Relaxed structures: R3c LiTaO3(11-20) on R-3c LaAlO3(11-20)

1 cell of LiTaO3(11-20) on 1 of LaAlO3(11-20), with [1-10-1] along [1-10-1]; the film is strained by +4.4% and −4.8% in the plane and +0.9% along its normal. The learned potential PET-MAD placed the film on the substrate, for up to three pairs of terminations. DFT then relaxed up to 6 Å on each side of the interface, with the rest of the substrate held and the rest of the film rigid, and the same atoms of each slab alone.

The strained slab of R3c LiTaO3(11-20) alone (16 Li, 48 O and 16 Ta atoms), relaxed in r2SCAN+rVV10:
80
Lattice="5.3394 0 0 -0.0204 7.5582 0 0 0 33.6" pbc="T T F"
O 0.783 0.208 6.862
O 4.442 4.254 6.872
O 2.902 1.969 7.072
Li 5.039 1.71 7.419
Li 0.224 5.677 7.566
Ta 2.927 3.817 7.715
O 2.346 5.75 7.728
Ta 2.342 0.177 7.771
O 1.021 3.339 8.676
O 4.184 0.478 8.79
O 1.629 0.5 9.448
O 3.599 3.557 9.427
O 5.256 5.678 9.668
Ta 0.123 3.701 10.279
Ta 5.236 7.474 10.308
Li 3.034 1.708 10.359
Li 3.09 5.323 10.564
O 5.184 1.914 10.914
O 3.581 7.104 11.299
O 1.556 4.354 11.364
O 4.201 4.279 11.895
O 0.901 7.21 11.991
O 2.543 1.902 12.284
Li 0.32 1.61 12.945
Ta 2.664 3.68 12.91
Li 0.31 5.39 12.916
Ta 2.654 7.46 12.951
O 2.532 5.681 13.576
O 4.214 0.538 13.946
O 0.901 3.391 13.852
O 1.543 0.539 14.492
O 3.571 3.389 14.586
O 5.203 5.681 14.862
Li 2.99 1.61 15.494
Ta -0.006 3.68 15.529
Li 2.98 5.39 15.524
Ta -0.016 7.459 15.488
O 5.212 1.902 16.154
O 3.561 7.17 16.43
O 1.534 4.317 16.524
O 4.203 4.318 17.071
O 0.891 7.168 17.165
O 2.543 1.902 17.441
Li 0.32 1.61 18.102
Ta 2.664 3.68 18.066
Li 0.31 5.39 18.072
Ta 2.654 7.46 18.108
O 2.532 5.681 18.732
O 0.901 3.391 19.008
O 4.214 0.538 19.103
O 1.543 0.539 19.649
O 3.571 3.389 19.743
O 5.203 5.681 20.019
Ta -0.016 7.459 20.645
Li 2.99 1.61 20.65
Ta -0.006 3.68 20.686
Li 2.98 5.39 20.68
O 5.212 1.902 21.31
O 3.576 7.206 21.606
O 1.526 4.28 21.701
O 4.222 4.35 22.232
O 0.911 7.108 22.3
O 2.514 1.916 22.68
Li 0.418 5.321 23.035
Li 0.366 1.711 23.225
Ta 2.79 3.702 23.315
Ta 2.565 7.476 23.29
O 2.585 5.678 23.924
O 4.301 0.515 24.151
O 0.919 3.565 24.161
O 1.531 0.472 24.813
O 3.67 3.342 24.928
Ta 5.018 0.18 25.826
Ta 0.254 3.821 25.875
O 4.998 5.756 25.853
Li 2.913 5.645 25.977
Li 2.374 1.714 26.145
O 0.255 1.977 26.515
O 1.761 4.288 26.718
O 3.473 0.24 26.752

The interface (14 Al, 14 La, 16 Li, 90 O and 16 Ta atoms), relaxed in r2SCAN+rVV10:
150
Lattice="5.3394 0 0 -0.0204 7.5582 0 0 0 51.84" pbc="T T F"
O 1.657 0.021 6.525
O 1.631 3.772 6.569
O 5.159 5.679 7.372
La 2.603 1.896 7.512
O 5.227 1.883 7.539
La 2.596 5.682 7.493
Al 0.139 3.81 7.639
Al 0.149 7.535 7.617
O 3.912 3.824 8.721
O 3.961 7.517 8.8
O 1.243 7.45 9.042
O 1.189 3.871 9.11
O 2.647 1.891 10.113
Al 2.665 0.006 10.237
La 5.32 1.877 10.24
Al 2.667 3.773 10.236
La 5.282 5.689 10.264
O 2.71 5.666 10.355
O 4.091 3.672 11.479
O 1.333 0.093 11.59
O 3.996 0.099 11.584
O 1.436 3.693 11.699
O -0.015 5.669 12.764
Al 0 0 12.914
La 2.665 1.89 12.914
Al -0.01 3.779 12.914
La 2.654 5.669 12.914
O -0.005 1.89 13.065
O 3.919 3.885 14.176
O 1.39 7.452 14.176
O 1.249 3.885 14.327
O 4.06 7.452 14.327
O 2.665 1.89 15.438
Al 2.67 0 15.589
La -0.005 1.89 15.589
Al 2.659 3.779 15.589
La -0.015 5.669 15.589
O 2.654 5.669 15.739
O 1.26 0.106 16.851
O 4.07 3.673 16.851
O 3.929 0.106 17.002
O 1.4 3.673 17.002
O -0.015 5.669 18.113
Al 0 0 18.264
La 2.665 1.89 18.264
Al -0.01 3.779 18.264
La 2.654 5.669 18.264
O -0.005 1.89 18.414
O 1.287 3.9 19.637
O 3.959 3.88 19.577
O 1.346 7.449 19.58
O 4.018 7.445 19.634
O 2.649 1.889 20.762
Al 2.688 0.01 20.935
Al 2.639 3.769 20.936
La 5.321 5.669 20.941
La -0.004 1.889 20.955
O 2.664 5.668 21.088
O 1.362 0.126 22.33
O 4.025 0.179 22.276
O 1.308 3.628 22.286
O 3.97 3.623 22.32
O 5.278 5.669 23.335
La 2.669 1.887 23.535
La 2.647 5.671 23.539
Al -0.011 3.79 23.7
Al 5.309 7.54 23.706
O 0.012 1.89 23.937
O 1.37 4.148 24.908
O 3.881 7.288 24.893
O 4.014 4.042 25.095
O 1.232 7.244 25.107
O 2.534 1.889 25.882
Li 0.104 5.524 25.948
Li 0.165 1.769 26.113
Ta 2.606 3.769 26.435
Ta 2.687 7.544 26.434
O 2.608 5.671 26.948
O 4.289 0.595 27.419
O 0.901 3.299 27.353
O 1.624 0.443 28.002
O 3.573 3.412 28.06
O 5.222 5.669 28.287
Ta -0.003 7.443 28.942
Li 3.023 1.624 28.976
Ta 0.004 3.676 28.998
Li 2.989 5.401 29.024
O 5.229 1.892 29.622
O 3.59 7.149 29.907
O 1.532 4.33 29.997
O 4.2 4.322 30.534
O 0.91 7.164 30.623
O 2.552 1.897 30.907
Ta 2.673 3.675 31.532
Li 0.319 5.385 31.538
Li 0.329 1.605 31.568
Ta 2.662 7.455 31.573
O 2.54 5.676 32.198
O 0.91 3.386 32.474
O 4.222 0.533 32.569
O 1.552 0.534 33.115
O 3.579 3.384 33.209
O 5.211 5.676 33.485
Li 2.999 1.605 34.116
Li 2.989 5.385 34.146
Ta -0.007 7.454 34.111
Ta 0.003 3.675 34.152
O 5.22 1.897 34.776
O 1.543 4.312 35.147
O 3.57 7.165 35.052
O 4.212 4.313 35.693
O 0.899 7.163 35.787
O 2.552 1.897 36.063
Li 0.329 1.605 36.724
Ta 2.673 3.675 36.689
Li 0.319 5.385 36.695
Ta 2.662 7.455 36.73
O 2.54 5.676 37.355
O 0.91 3.386 37.63
O 4.222 0.533 37.725
O 1.552 0.534 38.271
O 3.579 3.384 38.365
O 5.211 5.676 38.641
Li 2.999 1.605 39.273
Ta 0.003 3.675 39.308
Li 2.989 5.385 39.302
Ta -0.007 7.454 39.267
O 5.22 1.897 39.933
O 3.585 7.201 40.229
O 1.535 4.275 40.323
O 4.231 4.345 40.854
O 0.92 7.103 40.922
O 2.523 1.911 41.303
Li 0.427 5.316 41.658
Li 0.374 1.706 41.847
Ta 2.798 3.697 41.937
Ta 2.574 7.471 41.912
O 2.594 5.673 42.546
O 4.31 0.51 42.773
O 0.928 3.561 42.783
O 1.539 0.467 43.435
O 3.678 3.337 43.551
Ta 5.027 0.175 44.448
Ta 0.263 3.816 44.497
O 5.007 5.751 44.476
Li 2.922 5.64 44.599
Li 2.382 1.709 44.767
O 0.263 1.972 45.137
O 1.77 4.283 45.34
O 3.481 0.235 45.374

The interface (14 Al, 14 La, 16 Li, 90 O and 16 Ta atoms), relaxed in r2SCAN+rVV10:
150
Lattice="5.3394 0 0 -0.0204 7.5582 0 0 0 53.76" pbc="T T F"
O 1.657 0.021 7.421
O 1.631 3.772 7.466
O 5.159 5.679 8.268
La 2.603 1.896 8.409
O 5.227 1.883 8.435
La 2.596 5.682 8.39
Al 0.139 3.81 8.536
Al 0.149 7.535 8.513
O 3.912 3.824 9.618
O 3.961 7.517 9.697
O 1.243 7.45 9.938
O 1.189 3.871 10.007
O 2.647 1.891 11.009
Al 2.665 0.006 11.133
La 5.32 1.877 11.137
Al 2.667 3.773 11.133
La 5.282 5.689 11.161
O 2.71 5.666 11.252
O 4.091 3.672 12.376
O 1.333 0.093 12.487
O 3.996 0.099 12.481
O 1.436 3.693 12.596
O -0.015 5.669 13.66
Al 0 0 13.811
La 2.665 1.89 13.811
Al -0.01 3.779 13.811
La 2.654 5.669 13.811
O -0.005 1.89 13.961
O 3.919 3.885 15.073
O 1.39 7.452 15.073
O 1.249 3.885 15.223
O 4.06 7.452 15.223
O 2.665 1.89 16.335
Al 2.67 0 16.486
La -0.005 1.89 16.486
Al 2.659 3.779 16.486
La -0.015 5.669 16.486
O 2.654 5.669 16.636
O 1.26 0.106 17.748
O 4.07 3.673 17.748
O 3.929 0.106 17.898
O 1.4 3.673 17.898
O -0.015 5.669 19.01
Al 0 0 19.16
La 2.665 1.89 19.16
Al -0.01 3.779 19.16
La 2.654 5.669 19.16
O -0.005 1.89 19.311
O 1.289 3.9 20.532
O 3.961 3.88 20.475
O 1.346 7.449 20.477
O 4.018 7.444 20.53
O 2.652 1.889 21.659
Al 2.689 0.009 21.832
Al 2.64 3.768 21.833
La 5.323 5.669 21.837
La -0.003 1.888 21.853
O 2.664 5.668 21.985
O 1.363 0.126 23.226
O 4.027 0.177 23.172
O 1.307 3.625 23.181
O 3.968 3.623 23.223
O 5.283 5.668 24.228
La 2.669 1.884 24.432
La 2.651 5.67 24.436
Al -0.007 3.791 24.598
Al 5.311 7.536 24.605
O 0.013 1.89 24.837
O 1.382 4.141 25.799
O 3.882 7.289 25.788
O 4.028 4.046 26.003
O 1.238 7.25 26.002
O 2.542 1.888 26.782
Li 0.1 5.455 26.916
Li 0.163 1.758 26.999
Ta 2.613 3.764 27.332
Ta 2.689 7.539 27.327
O 2.609 5.668 27.845
O 0.897 3.309 28.242
O 4.29 0.592 28.317
O 1.627 0.442 28.897
O 3.573 3.409 28.961
O 5.223 5.665 29.177
Ta 0.001 7.441 29.834
Li 3.027 1.616 29.871
Ta 0.006 3.672 29.895
Li 2.993 5.399 29.921
O 5.235 1.889 30.517
O 3.594 7.145 30.803
O 1.535 4.326 30.892
O 4.203 4.321 31.429
O 0.914 7.16 31.517
O 2.555 1.894 31.802
Ta 2.676 3.671 32.428
Li 0.322 5.381 32.433
Li 0.332 1.602 32.463
Ta 2.666 7.451 32.469
O 2.544 5.673 33.093
O 0.913 3.382 33.369
O 4.226 0.53 33.464
O 1.555 0.531 34.01
O 3.582 3.38 34.104
O 5.215 5.673 34.38
Li 3.002 1.602 35.011
Ta 0.006 3.672 35.047
Li 2.992 5.381 35.041
Ta -0.004 7.45 35.006
O 5.223 1.894 35.671
O 3.573 7.161 35.947
O 1.546 4.309 36.042
O 4.215 4.31 36.588
O 0.903 7.16 36.682
O 2.555 1.894 36.958
Li 0.332 1.602 37.619
Ta 2.676 3.671 37.584
Li 0.322 5.381 37.59
Ta 2.666 7.451 37.625
O 2.544 5.673 38.25
O 0.913 3.382 38.526
O 4.226 0.53 38.62
O 1.555 0.531 39.166
O 3.582 3.38 39.26
O 5.215 5.673 39.536
Li 3.002 1.602 40.168
Ta 0.006 3.672 40.203
Li 2.992 5.381 40.197
Ta -0.004 7.45 40.162
O 5.223 1.894 40.828
O 3.565 7.159 41.117
O 1.526 4.28 41.211
O 4.208 4.359 41.755
O 0.896 7.136 41.808
O 2.632 1.906 42.156
Li 0.444 5.349 42.554
Li 0.242 1.557 42.785
Ta 2.736 3.693 42.794
Ta 2.696 7.445 42.789
O 2.42 5.671 43.442
O 0.86 3.501 43.703
O 4.16 0.289 43.936
O 1.432 0.717 44.125
O 3.586 3.32 44.42
Li 3.106 1.627 45.243
Ta 0.136 3.712 45.407
Ta 0.333 0.011 45.484
O 4.892 5.635 45.496
Li 2.771 5.503 45.681
O 5.082 1.777 46.063
O 1.653 3.963 46.298
O 1.786 7.11 46.392

The strained slab of R3c LiTaO3(11-20) alone (16 Li, 48 O and 16 Ta atoms), relaxed in r2SCAN+rVV10:
80
Lattice="5.3394 0 0 -0.0204 7.5582 0 0 0 33.6" pbc="T T F"
O 4.453 7.129 6.713
O 4.322 3.946 6.804
O 2.403 1.777 7.039
Li 0.084 5.503 7.413
Ta 2.997 0.012 7.621
O 2.237 5.633 7.613
Ta 2.805 3.709 7.696
Li 0.441 1.636 7.833
O 0.926 3.319 8.685
O 4.081 0.713 8.991
O 1.477 0.283 9.151
O 3.533 3.498 9.398
O 5.089 5.668 9.659
Li 2.883 1.572 10.313
Ta 0.061 3.695 10.308
Ta 0.016 7.447 10.311
Li 3.097 5.352 10.549
O 5.304 1.905 10.946
O 3.571 7.123 11.304
O 1.538 4.356 11.35
O 4.197 4.278 11.894
O 0.899 7.166 11.981
O 2.554 1.892 12.277
Li 0.331 1.6 12.938
Ta 2.675 3.67 12.903
Li 0.321 5.379 12.909
Ta 2.665 7.449 12.944
O 2.543 5.671 13.569
O 0.912 3.38 13.845
O 4.225 0.528 13.939
O 1.554 0.529 14.485
O 3.581 3.379 14.579
O 5.213 5.671 14.855
Li 3.001 1.6 15.487
Ta 0.005 3.67 15.522
Li 2.991 5.379 15.517
Ta -0.005 7.449 15.481
O 5.223 1.892 16.147
O 3.572 7.16 16.423
O 1.545 4.307 16.517
O 4.214 4.308 17.064
O 0.902 7.158 17.158
O 2.554 1.892 17.434
Li 0.331 1.6 18.095
Ta 2.675 3.67 18.059
Li 0.321 5.379 18.065
Ta 2.665 7.449 18.101
O 2.543 5.671 18.725
O 0.912 3.38 19.001
O 4.225 0.528 19.096
O 1.554 0.529 19.642
O 3.581 3.379 19.736
O 5.213 5.671 20.012
Li 3.001 1.6 20.643
Ta -0.005 7.449 20.638
Ta 0.005 3.67 20.679
Li 2.991 5.379 20.673
O 5.223 1.892 21.303
O 3.564 7.158 21.592
O 1.525 4.278 21.687
O 4.207 4.357 22.23
O 0.895 7.134 22.284
O 2.631 1.904 22.631
Li 0.443 5.347 23.03
Li 0.241 1.555 23.26
Ta 2.735 3.692 23.27
Ta 2.695 7.443 23.265
O 2.419 5.669 23.917
O 0.86 3.499 24.179
O 4.159 0.288 24.412
O 1.431 0.715 24.601
O 3.585 3.318 24.895
Li 3.105 1.626 25.719
Ta 0.135 3.71 25.882
Ta 0.332 0.009 25.96
O 4.891 5.633 25.971
Li 2.77 5.501 26.157
O 5.081 1.775 26.538
O 1.652 3.961 26.774
O 1.785 7.108 26.868
